Relaxed surfaces of LaYO3 (R-3)

Miller indices refer to the conventional cell with roughly a = 15.5 Å, c = 19.0 Å. A slab's termination, or an adsorbate's site, needn't be the most stable one. Unless it was free, the lattice is the bulk crystal's, which may come from another functional.

A (0001) slab (32 La, 96 O and 32 Y atoms), relaxed in r2SCAN with the first 74 atoms held:
160
Lattice="15.5517 0 0 -7.7759 13.4682 0 0 0 27.3058" pbc="T T F"
O 8.209 0.09 11.279
O 3.749 6.314 11.279
O 11.37 7.064 11.279
O 11.399 0.108 11.501
O 2.17 3.542 11.501
O 9.758 9.818 11.501
O 0.2 6.878 11.592
O -1.919 9.857 11.592
O 1.72 10.202 11.592
Y 6.127 1.227 11.924
Y 11.425 4.693 11.924
Y 5.775 7.548 11.924
Y -1.964 7.595 11.918
Y 2.18 7.97 11.918
Y -0.217 11.371 11.918
La 0 4.489 12.125
La 7.776 4.489 12.125
La -3.888 11.223 12.125
La 3.888 11.223 12.125
Y 13.371 1.009 12.333
Y 1.964 1.384 12.333
Y 9.777 1.431 12.327
Y 4.127 4.286 12.327
Y 9.424 7.751 12.327
Y 7.993 11.076 12.333
O -0.2 2.101 12.659
O -2.17 5.437 12.75
O 4.153 8.87 12.75
O 6.056 12.245 12.659
O -5.856 12.59 12.659
O -1.983 12.629 12.75
O 4.182 1.914 12.971
O 11.803 2.665 12.971
O 7.343 8.889 12.971
O 7.72 2.298 13.131
O 9.702 5.537 13.131
O 5.906 5.633 13.131
O 1.706 7.861 14.175
O -1.821 8.06 14.175
O 0.115 11.015 14.175
O 9.985 0.897 14.518
O 3.561 4.372 14.518
O 0.202 4.544 14.486
O 9.782 8.198 14.518
O -3.942 11.021 14.486
O 3.74 11.371 14.486
O 13.422 0.931 14.684
O 1.871 1.379 14.684
O 8.034 11.159 14.684
La -0.263 2.345 15.128
La -1.78 5.773 15.112
La 3.666 9.04 15.112
La -1.886 12.123 15.112
La 5.876 12.067 15.128
La -5.613 12.524 15.128
Y 3.888 2.245 15.303
Y 11.664 2.245 15.303
Y 0 8.979 15.303
Y 7.776 8.979 15.303
La 8.039 2.144 15.478
La 5.613 5.434 15.478
La 1.886 5.835 15.494
La 9.675 5.89 15.478
La -3.666 8.917 15.494
La 1.78 12.184 15.494
O 5.905 3.111 15.922
O 9.905 3.559 15.922
O 7.517 6.799 15.922
O 4.215 0.117 16.088
O 13.343 3.592 16.088
O -3.74 6.587 16.121
O 3.942 6.936 16.121
O 5.77 9.759 16.088
O -0.202 13.413 16.121
O 0.085 2.034 8.061
O 11.642 2.145 8.122
O 3.813 2.313 8.122
O 7.873 9.01 8.122
O -6.057 12.377 8.061
O 5.972 12.525 8.061
O 2.21 5.475 8.427
O -4.139 8.817 8.427
O 1.93 12.644 8.427
O 7.983 2.199 8.463
O 5.689 5.456 8.463
O 9.656 5.814 8.463
La 3.558 0.098 8.768
La 13.688 3.032 8.768
La 5.83 3.101 8.752
La 9.951 3.499 8.752
La 7.546 6.869 8.752
La 6.081 10.338 8.768
Y 0 0 8.98
La 1.821 3.208 9.024
La -5.908 10.287 9.024
La 4.087 13.441 9.024
Y 7.859 0.086 9.159
La 0.341 6.605 9.171
Y 3.921 6.619 9.159
Y 11.547 6.763 9.159
La -2.226 9.871 9.171
La 1.886 10.461 9.171
O -1.837 7.559 9.557
O 2.148 8.097 9.557
O -0.31 11.28 9.557
O 5.767 0.753 9.757
O -0.229 4.493 9.753
O 12.016 4.618 9.757
O 5.545 8.097 9.757
O 3.999 11.024 9.753
O -3.77 11.419 9.753
O 1.914 0.925 10.13
O 13.794 1.195 10.13
O 7.62 11.348 10.13
O 9.654 3.342 11.101
O 5.843 3.437 11.101
O 7.831 6.69 11.101
O -0.097 6.963 16.407
O 1.794 9.903 16.407
O -1.697 10.07 16.407
O 11.458 1.78 17.518
O 0.016 2.085 17.458
O 3.589 2.656 17.518
O 8.281 9.033 17.518
O -5.978 12.411 17.458
O 5.962 12.44 17.458
O 2.097 5.376 17.861
O -4.168 8.964 17.861
O 2.072 12.596 17.861
O 8.031 2.428 18.021
O 5.863 5.299 18.021
O 9.434 5.742 18.021
Y 5.767 3.027 18.101
Y 10.047 3.481 18.101
Y 7.514 6.961 18.101
Y 3.63 0.202 18.328
Y 13.562 3.043 18.328
Y 6.135 10.223 18.328
Y 1.554 3.19 18.482
La -3.761 6.673 18.526
La 3.877 6.874 18.526
Y -5.79 10.527 18.482
Y 4.236 13.219 18.482
La -0.116 13.389 18.526
Y 0.193 6.621 18.568
Y -2.139 9.991 18.568
Y 1.946 10.325 18.568
La 0 0 18.897
O 5.647 0.984 18.891
O 11.876 4.399 18.891
O -0.34 4.491 18.949
O 5.804 8.085 18.891
O 4.056 10.928 18.949
O -3.716 11.517 18.949
O -1.724 7.772 18.964
O 1.907 8.089 18.964
O -0.183 11.075 18.964
O 13.497 1.072 19.418
O 1.956 1.244 19.418
O 7.875 11.152 19.418

A (02-21) slab (32 La, 96 O and 32 Y atoms), relaxed in r2SCAN with the first 74 atoms held:
160
Lattice="15.5517 0 0 -7.7759 13.48 0 0 0 27.4546" pbc="T T F"
O -0.056 0.218 11.339
O 4.153 6.545 11.364
O 7.343 6.76 11.42
O -1.706 10.424 11.434
O -0.2 13.188 11.367
O 13.681 3.121 11.502
O 5.77 9.989 11.638
O 1.821 10.358 11.622
O 4.182 13.42 11.647
Y 2.18 5.461 11.936
Y 6.127 12.204 11.946
Y 1.964 12.642 11.935
Y -5.775 12.651 11.889
La 7.512 2.118 11.959
La 3.666 8.829 11.991
Y 3.888 2.249 12.113
Y 11.664 2.249 12.113
Y 0 8.989 12.113
Y 7.776 8.989 12.113
La -3.666 9.149 12.234
La 0.263 2.38 12.266
Y -1.964 5.336 12.29
Y 5.775 5.326 12.336
Y 9.424 5.774 12.279
Y -2.18 12.517 12.289
O 11.37 4.557 12.578
O -1.821 7.619 12.603
O 9.782 7.988 12.587
O 9.647 1.376 12.723
O 1.706 7.553 12.791
O 8.209 11.217 12.805
O 7.832 4.279 12.886
O 0.2 4.789 12.858
O -4.153 11.432 12.861
O 2.209 1.06 13.121
O 5.646 1.227 13.145
O 3.749 4.307 13.285
O 1.919 12.196 14.176
O 5.793 12.294 14.17
O 3.942 9.079 14.311
O 11.991 2.28 14.38
O 7.517 8.847 14.374
O -0.115 9.374 14.408
O 5.906 5.826 14.543
O -1.72 12.081 14.502
O -0.202 2.254 14.553
O -2.17 5.401 14.602
O 9.702 5.794 14.634
O -3.74 8.963 14.64
Y 11.425 4.375 15.029
La 9.939 1.022 15.062
La -1.78 7.741 15.071
La 1.886 8.122 15.141
La 9.675 8.125 15.083
Y 7.559 11.091 15.079
La 0 4.497 15.287
La 7.776 4.497 15.287
La -3.888 11.237 15.287
La 3.888 11.237 15.287
La 13.665 0.873 15.434
La 5.876 0.87 15.492
La 1.78 1.254 15.503
Y 4.127 4.619 15.546
La 5.613 7.973 15.513
Y 0.217 11.384 15.496
O 3.74 0.032 15.934
O 5.85 3.201 15.94
O 9.646 3.169 16.031
O 2.17 3.593 15.973
O 0.202 6.741 16.022
O 9.496 10.394 16.073
O 8.034 0.148 16.201
O 3.561 6.714 16.195
O 7.891 13.101 16.167
O 11.6 4.511 7.945
O -1.854 7.736 7.991
O 9.661 7.778 7.98
O 3.973 4.47 8.198
O -3.645 11.327 8.228
O -0.173 4.457 8.254
O -0.112 11.244 8.276
O 5.578 0.941 8.42
O 1.953 1.24 8.403
O 7.597 4.801 8.382
O 13.673 1.23 8.479
O 6.009 7.605 8.494
La 5.932 3.278 8.728
La 1.892 3.612 8.706
La 11.655 6.737 8.663
La -5.547 9.957 8.693
La 9.648 3.736 8.855
Y -4.11 13.354 8.871
La 0.013 0.057 8.977
La 13.353 3.493 9.03
Y -0.339 6.55 9.048
La 3.997 6.639 9
La -1.898 9.856 8.95
La -0.172 13.413 8.989
Y 8.008 6.876 9.171
La 5.913 9.78 9.215
La 1.706 10.263 9.232
Y 11.97 0.177 9.458
O 3.699 9.027 9.497
O 7.975 2.168 9.637
O 5.854 12.12 9.604
O 2.224 12.602 9.576
O -5.974 12.126 9.726
O 1.788 5.926 9.77
O 11.273 2.218 9.908
O 0.177 8.626 9.895
O -3.96 8.898 9.887
O 8.037 9.229 9.899
O 9.797 5.66 10.085
O -2.022 5.761 10.112
O 4.008 0.177 11.024
O 2.145 3.271 11.051
O 5.552 3.44 11.078
O 1.971 10.201 16.37
O 5.868 10.27 16.373
O 3.832 13.386 16.351
O 11.793 4.687 17.208
O 9.792 7.733 17.433
O -2.185 7.891 17.399
O -0.176 4.163 17.674
O 7.641 4.8 17.663
O -3.585 11.143 17.677
O -0.443 11.306 17.688
O 13.888 1.387 17.791
O 5.877 7.561 17.878
O 4.239 4.392 18.005
O 5.711 0.958 18.054
O 1.822 1.45 18.069
Y 6.197 3.197 18.131
Y 1.98 3.749 18.15
Y 7.866 0.032 18.341
Y 9.773 3.662 18.273
Y -5.634 9.955 18.324
Y 7.729 13.31 18.324
Y 13.243 3.632 18.422
Y 3.787 6.837 18.35
La -4.19 13.286 18.368
La -0.246 6.623 18.499
Y -2.038 9.706 18.524
Y 5.838 9.869 18.53
Y 1.606 10.271 18.536
Y 11.651 6.751 18.576
La 11.852 0.162 18.693
O 8.138 2.182 18.74
O 3.6 9.081 18.739
La 8.114 6.919 18.77
O 1.941 5.821 18.942
O -6.079 12.106 18.893
O 5.926 12.108 18.891
O 1.966 12.446 18.95
O 11.47 2.402 19.018
O 7.878 9.273 19.046
O -0.003 8.913 19.143
O 9.911 5.591 19.348
O -2.14 5.593 19.367
O -3.925 8.876 19.354

A (01-12) slab (32 La, 96 O and 32 Y atoms), relaxed in r2SCAN with the first 65 atoms held:
160
Lattice="11.0003 0 0 0 15.5517 0 0 0 29.8561" pbc="T T F"
La 7.913 9.675 11.937
Y 2.373 9.777 11.942
La 7.949 1.886 11.983
Y 2.407 1.964 11.974
O 9.706 3.561 12.031
O 3.929 11.399 12.032
O 1.201 7.72 12.097
O 6.973 11.812 12.06
O 6.503 15.437 12.107
O 1.606 4.182 12.189
La 8.285 5.613 12.201
Y 2.714 13.371 12.191
O 4.065 1.919 13.547
O 3.981 5.793 13.598
Y 5.488 7.559 13.646
O 9.559 9.905 13.647
O 4.347 13.832 13.747
La 0.008 15.288 13.7
O 9.436 13.343 13.764
O 1.054 1.871 13.896
La 5.489 3.888 13.901
Y 10.989 3.888 13.901
O 9.925 5.905 13.906
La 5.489 11.664 13.901
Y 10.989 11.664 13.901
O 1.542 9.985 14.038
La 10.971 8.039 14.102
O 6.631 9.496 14.055
Y 5.49 0.217 14.156
O 6.997 1.983 14.204
O 1.419 13.422 14.155
O 6.913 5.856 14.255
La 2.693 2.163 15.601
O 9.373 3.594 15.613
Y 8.265 9.956 15.611
O 9.778 0.056 15.705
O 4.475 7.891 15.695
O 4.005 11.515 15.742
O 1.272 4.215 15.771
Y 8.571 5.812 15.828
La 3.03 5.89 15.819
O 7.049 11.929 15.77
O 4.291 3.834 15.944
O 1.394 7.574 15.897
Y 8.606 13.551 15.86
La 3.066 13.652 15.865
O 6.906 15.119 15.94
O 4.064 0.259 16.027
O 9.345 7.975 15.976
O 9.985 11.525 16.047
Y 8.207 1.649 16.071
La 2.759 9.555 16.096
O 6.887 5.955 17.401
Y 10.936 3.649 17.51
O 7.05 9.482 17.517
O 1.5 1.87 17.632
O 6.576 2.006 17.601
La 5.546 11.442 17.6
O 1.421 13.626 17.576
Y 5.486 0 17.791
La 10.986 0 17.791
O 9.852 5.606 17.754
Y 5.486 7.776 17.791
La 10.986 7.776 17.791
O 1.119 9.946 17.829
O 3.835 3.847 7.943
O 9.811 7.677 7.917
La 2.706 10.083 7.87
O 7.204 4.053 8.006
O 4.447 0.102 8.062
Y 8.394 2.209 8.13
O 9.015 11.394 8.088
O 4.267 11.584 8.106
La 3.074 13.714 8.08
O 9.198 0.107 8.157
La 3.138 5.93 8.152
O 1.396 11.987 8.201
O 1.547 15.375 8.201
La 2.852 1.756 8.337
Y 8.64 5.773 8.319
Y 8.573 13.53 8.305
O 3.855 8.109 8.368
Y 8.324 9.298 8.459
O 9.898 3.608 8.558
O 7.129 7.246 8.677
La 5.577 3.721 9.637
O 6.877 13.733 9.595
O 1.511 5.797 9.72
Y 10.95 11.432 9.732
O 7.06 1.707 9.757
O 1.563 9.685 9.817
O 6.6 9.792 9.84
La 0.015 0.053 9.868
La 0.111 7.744 9.892
Y 5.447 0.012 10.03
Y 5.486 7.825 10.009
O 9.85 13.4 10.011
O 1.182 2.161 10.056
O 4.366 5.803 10.113
La 5.438 11.848 10.141
O 9.603 9.578 10.217
O 9.605 5.925 10.268
O 3.927 13.814 10.285
O 4.092 1.849 10.361
Y 0.103 4.096 10.36
Y 2.792 6.146 11.748
O 6.653 3.955 11.792
O 6.895 7.543 11.824
O 0.958 11.781 11.764
La 8.209 13.797 11.778
O 1.637 15.349 11.818
O 9.586 0.207 11.884
O 4.046 8.191 11.904
O 9.522 1.945 18.04
La 5.471 4.122 17.983
Y 0.013 11.924 17.991
O 4.413 13.532 17.951
O 9.459 13.681 17.978
O 3.944 6.069 18.068
O 4.076 9.574 18.175
O 1.106 4.015 19.435
O 4.047 0.376 19.506
La 8.264 5.986 19.546
Y 2.8 13.901 19.484
O 6.936 15.3 19.563
Y 2.436 1.964 19.676
O 1.616 7.553 19.671
O 9.605 7.97 19.744
O 6.667 11.735 19.726
O 6.503 7.715 19.803
Y 2.375 9.708 19.786
La 7.96 9.687 19.821
O 9.746 11.397 19.831
La 7.914 1.922 19.87
O 3.967 3.621 19.853
O 1.657 11.931 19.857
O 1.222 15.508 19.902
O 6.879 4.053 20.022
Y 2.787 5.64 20.036
La 8.34 13.436 20.203
O 4.047 9.735 21.213
Y 5.458 15.241 21.218
O 9.817 1.908 21.279
O 9.648 5.452 21.308
O 3.957 13.551 21.3
Y 0.179 3.875 21.381
Y 0.207 11.703 21.361
O 4.52 6.058 21.461
La 0.123 7.422 21.53
Y 5.351 8.124 21.546
O 0.837 9.67 21.585
O 6.122 1.722 21.681
O 1.657 2.154 21.731
La 5.296 3.823 21.671
La 5.436 11.715 21.711
O 10.3 13.711 21.659
O 1.454 5.586 21.822
La 0.242 0.323 21.913
O 6.833 9.687 21.905
O 6.755 13.613 21.917

A (11-20) slab (32 La, 96 O and 32 Y atoms), relaxed in r2SCAN with the first 69 atoms held:
160
Lattice="11.0003 0 0 0.0145 15.562 0 0 0 31.5926" pbc="T T F"
O 1.441 11.418 12.13
O 9.867 0.038 12.171
La 8.3 5.59 12.163
O 9.458 11.809 12.209
Y 2.736 13.382 12.181
O 1.287 2.02 13.561
O 1.62 5.603 13.594
Y 0.057 7.499 13.65
O 7.071 9.803 13.624
O 6.995 13.513 13.74
O 1.015 13.817 13.749
La 5.455 15.37 13.666
O 6.702 5.934 13.835
O 4.305 1.847 13.942
Y 0.004 3.89 13.888
La 5.504 3.89 13.888
Y 0.011 11.671 13.888
La 5.511 11.671 13.888
O 10.007 9.526 14.027
O 4.027 9.83 14.037
Y 10.951 0.282 14.127
La 5.568 7.973 14.11
O 9.387 2.178 14.182
O 9.721 5.761 14.216
O 3.951 13.54 14.153
La 2.708 2.19 15.613
O 1.141 7.743 15.606
Y 8.286 9.961 15.596
O 1.564 11.534 15.567
O 9.581 11.925 15.647
O 6.591 0.19 15.77
O 7.012 3.588 15.794
Y 2.422 5.817 15.813
Y 2.395 13.631 15.776
O 1.514 0.159 15.906
O 1.068 3.896 15.905
O 4.08 4.245 15.857
La 7.963 5.809 15.89
La 7.935 13.635 15.877
O 9.579 15.347 15.851
O 4.106 7.391 15.956
La 2.78 9.477 15.997
Y 8.222 1.72 16.128
O 7.071 8.056 16.071
O 6.653 11.517 16.056
O 4.095 13.711 17.343
O 4.079 1.765 17.518
La 10.993 11.471 17.513
Y 5.505 3.636 17.56
O 9.599 5.886 17.574
O 9.367 9.596 17.577
O 9.792 2.086 17.721
O 4.497 9.878 17.661
La 0 0 17.776
Y 5.5 0 17.776
La 0.007 7.781 17.776
Y 5.507 7.781 17.776
O 1.223 13.476 17.832
O 6.518 5.684 17.891
La 0.022 4.091 18.04
O 1.648 5.966 17.976
O 1.415 9.676 17.978
Y 5.51 11.926 17.993
O 6.936 13.797 18.035
O 6.92 1.851 18.209
Y 2.793 13.842 19.425
O 4.362 4.045 19.496
O 3.944 7.506 19.482
La 8.234 6.085 19.556
O 9.316 3.898 7.954
La 7.746 5.851 8.029
O 6.577 7.88 8.097
O 7.118 11.335 8.19
La 7.704 13.55 8.173
O 6.94 0.183 8.282
Y 7.892 2.274 8.271
O 6.528 3.825 8.385
O 9.376 7.482 8.393
Y 8.071 9.327 8.624
O 9.502 13.655 9.594
La 10.9 3.714 9.676
O 4.105 5.917 9.823
O 4.163 9.631 9.782
O 9.21 1.767 9.903
Y 5.341 7.663 9.941
Y 5.629 11.197 9.941
La 11.004 7.712 9.978
O 9.877 9.905 9.954
La 10.994 0.046 10.116
Y 5.569 0.12 10.148
O 1.267 1.905 10.112
O 6.5 13.449 10.069
O 4.76 2.06 10.161
O 6.971 6.004 10.244
Y 5.42 4.197 10.265
O 0.964 5.649 10.271
La 11.005 11.906 10.346
O 1.383 13.792 10.438
O 6.992 9.584 10.543
Y 2.742 6.029 11.629
O 4.43 11.838 11.723
O 3.974 15.236 11.666
O 6.938 0.338 11.841
La 3.013 1.984 11.756
O 9.543 7.631 11.847
La 8.239 13.866 11.784
O 9.925 3.842 11.851
O 1.418 8.026 11.915
La 3.094 9.675 11.866
O 6.955 3.545 11.989
Y 8.575 2.013 12.055
O 3.919 4.153 12.057
O 4.381 7.622 12.059
Y 8.692 9.671 12.077
O 1.478 0.21 19.641
O 6.86 8.158 19.606
O 9.877 11.678 19.6
O 9.427 15.394 19.581
La 3.093 1.878 19.704
La 3.071 9.785 19.684
Y 8.572 9.782 19.711
O 6.878 11.29 19.72
Y 8.59 1.911 19.819
O 4.018 11.956 19.808
O 1.469 3.648 19.881
Y 2.743 5.589 19.855
O 9.884 7.81 19.894
O 4.425 15.401 19.852
O 9.42 4.065 19.986
La 8.22 13.405 20.075
O 1.591 13.383 21.245
O 6.853 1.979 21.301
O 0.966 6.07 21.348
Y 10.98 15.265 21.349
O 10.286 1.801 21.436
La 5.423 7.535 21.363
O 1.35 9.861 21.354
Y 0.026 3.756 21.511
La 5.556 3.855 21.54
O 6.868 5.725 21.48
O 6.473 13.708 21.624
La 5.459 11.685 21.713
Y 10.848 11.722 21.707
Y 10.955 8.263 21.778
O 9.489 9.87 21.795
O 9.738 13.553 21.839
O 4.308 9.514 21.883
La 5.475 0.143 21.98
O 3.867 2.152 21.969
O 3.866 5.766 21.977
Y 2.058 5.898 23.149
O 3.863 12.022 23.3
Y 2.32 13.584 23.275
O 1.095 15.523 23.259
O 1.333 3.854 23.354
La 2.514 10.074 23.442
O 1.345 7.899 23.563
O 1.068 11.77 23.607
O 3.834 15.323 23.585
La 2.419 1.589 23.681
